Relaxed structures from a DFT study of one Pt atom on free-standing monolayer 1T-HfS2 with two S vacancies, one in each face and as close as they can be

They can include metastable forms and reference structures, such as a clean host or a free molecule. Learned potentials proposed many of the starting structures, and made any amorphous part.

A slab (Hf16PtS30), relaxed in r2SCAN+rVV10:
47
Lattice="14.5334 0 0 -7.2667 12.5863 0 0 0 17" pbc="T T F"
S 4.574 2.643 6.934
S 9.937 5.74 6.93
S -0.916 5.772 6.945
S -2.728 8.911 6.946
S 0.863 2.589 6.983
S 8.156 2.6 7.033
S 11.688 2.639 6.954
S 2.744 5.799 6.981
S 6.328 5.767 7.033
S 8.127 8.807 6.954
S 0.945 8.939 6.982
S -4.596 12.043 6.984
S -0.874 12.067 6.981
S 4.567 9.054 7.162
S 2.856 12.018 7.162
Hf 2.852 1.649 8.256
Hf -1.015 1.917 8.395
Hf 0.916 4.793 8.39
Hf 11.743 4.811 8.399
Hf 10.036 7.768 8.399
Hf -0.912 7.867 8.369
Hf 2.708 7.856 8.45
Hf -6.116 10.752 8.396
Hf -2.66 10.986 8.39
Hf 0.889 11.007 8.45
Hf 6.404 1.568 8.483
Hf 9.975 1.59 8.517
Hf 8.161 4.715 8.478
Hf 4.558 4.765 8.483
Hf 6.362 7.847 8.517
Hf 4.41 10.939 8.817
Pt 6.744 12.287 9.528
S 4.448 0.526 9.811
S 2.677 3.593 9.811
S 8.125 0.511 9.941
S 6.342 3.664 9.906
S 9.992 3.724 9.895
S -0.913 3.772 9.906
S -2.692 6.839 9.882
S 0.888 6.815 9.861
S 4.503 6.784 9.941
S 8.219 6.794 9.896
S -4.459 9.914 9.906
S -0.923 9.951 9.861
S 11.737 0.66 10.022
S 6.437 9.837 10.023
S 2.628 9.911 10.07

A slab (Hf16PtS30), relaxed in r2SCAN+rVV10:
47
Lattice="14.5334 0 0 -7.2667 12.5863 0 0 0 17" pbc="T T F"
S 2.748 5.77 6.937
S -0.9 12.084 6.938
S 0.861 2.594 7.012
S 4.554 2.631 7.024
S -0.92 5.763 6.973
S 9.967 5.758 6.952
S -2.74 8.913 6.976
S 0.914 8.921 6.983
S -4.594 12.037 7.017
S 8.193 2.614 7.054
S 11.845 2.596 7.069
S 6.358 5.793 7.054
S 4.547 8.995 7.11
S 8.168 8.965 7.074
S 2.795 12.029 7.11
Hf 2.714 1.57 8.418
Hf 0.942 4.776 8.39
Hf 11.763 4.775 8.416
Hf 2.679 7.806 8.43
Hf 10.014 7.803 8.42
Hf -0.918 7.864 8.375
Hf -2.662 11.017 8.394
Hf 0.831 11.007 8.431
Hf 6.354 1.577 8.477
Hf 9.984 1.573 8.482
Hf 4.541 4.718 8.476
Hf 8.172 4.72 8.513
Hf 6.351 7.863 8.485
Hf -0.888 1.84 8.616
Hf -6.12 10.901 8.624
Hf 4.26 10.852 8.735
S 11.919 0.486 9.85
S 4.522 0.507 9.873
S 8.164 0.512 9.907
S 2.697 3.668 9.872
S 6.347 3.667 9.933
S 10.001 3.677 9.906
S -2.71 6.828 9.873
S 0.872 6.81 9.857
S 4.522 6.817 9.908
S 8.182 6.825 9.909
S -0.934 9.94 9.858
S 6.375 10.082 9.855
Pt 0.885 0.517 10.003
S -0.899 3.781 9.983
S -4.444 9.921 9.989
S 2.565 9.874 10.063
